Relaxed surfaces of PrTiN2 (Pmmn)

Miller indices refer to the conventional cell with roughly a = 3.5 Å, b = 4.1 Å, c = 7.8 Å. A slab's termination, or an adsorbate's site, needn't be the most stable one. Unless it was free, the lattice is the bulk crystal's, which may come from another functional.

A (001) slab (4 N, 2 Pr and 2 Ti atoms), relaxed in r2SCAN:
8
Lattice="3.4782 0 0 0 4.0726 0 0 0 20.8353" pbc="T T F"
Pr 2.609 3.054 7.847
N 0.87 1.018 7.852
Ti 0.87 1.018 9.789
N 0.87 3.054 9.893
N 2.609 1.018 10.942
Ti 2.609 3.054 11.047
Pr 0.87 1.018 12.988
N 2.609 3.054 12.983

A (001) slab with H added as an adsorbate (1 H, 8 N, 4 Pr and 4 Ti atoms), relaxed in r2SCAN with the first 8 atoms held:
17
Lattice="3.4782 4.0726 0 -3.4782 4.0726 0 0 0 20.8353" pbc="T T F"
N 0.87 1.018 6.602
Pr -0.87 3.054 6.597
Pr 2.609 3.054 6.597
N 0.87 5.091 6.602
Ti 0.87 1.018 8.539
Ti 0.87 5.091 8.539
N -2.609 3.054 8.643
N 0.87 3.054 8.643
N -0.869 1.018 9.435
Ti -0.87 3.024 9.794
Ti 2.609 3.085 9.794
N -0.87 5.091 9.871
N -0.87 2.764 11.657
N 2.608 3.344 11.657
Pr -2.539 5.091 11.909
Pr 0.799 5.091 11.909
H -0.87 5.091 13.511

A (001) slab with N added as an adsorbate (9 N, 4 Pr and 4 Ti atoms), relaxed in r2SCAN with the first 8 atoms held:
17
Lattice="3.4782 4.0726 0 -3.4782 4.0726 0 0 0 20.8353" pbc="T T F"
N 0.87 1.018 6.602
Pr -0.87 3.054 6.597
Pr 2.609 3.054 6.597
N 0.87 5.091 6.602
Ti 0.87 1.018 8.539
Ti 0.87 5.091 8.539
N -2.609 3.054 8.643
N 0.87 3.054 8.643
N -0.87 1.024 9.57
Ti -0.87 3.067 9.742
Ti 2.609 3.074 9.819
N -0.87 5.097 9.872
N -0.87 2.932 11.688
N 2.609 3.211 11.72
Pr -2.566 5.044 11.871
Pr 0.827 5.044 11.871
N -0.87 3.59 12.873

A (001) slab with N added as an adsorbate (9 N, 4 Pr and 4 Ti atoms), relaxed in r2SCAN with the first 8 atoms held:
17
Lattice="3.4782 4.0726 0 -3.4782 4.0726 0 0 0 20.8353" pbc="T T F"
N 0.87 1.018 6.602
Pr -0.87 3.054 6.597
Pr 2.609 3.054 6.597
N 0.87 5.091 6.602
Ti 0.87 1.018 8.539
Ti 0.87 5.091 8.539
N -2.609 3.054 8.643
N 0.87 3.054 8.643
N -0.866 5.101 9.637
N 2.612 5.081 9.637
Ti -0.868 3.054 9.779
Ti 2.604 3.054 9.835
N -0.863 3.054 11.642
N 2.586 3.054 11.737
Pr 0.826 1.068 11.927
Pr 0.826 5.041 11.927
N -0.754 3.054 12.954
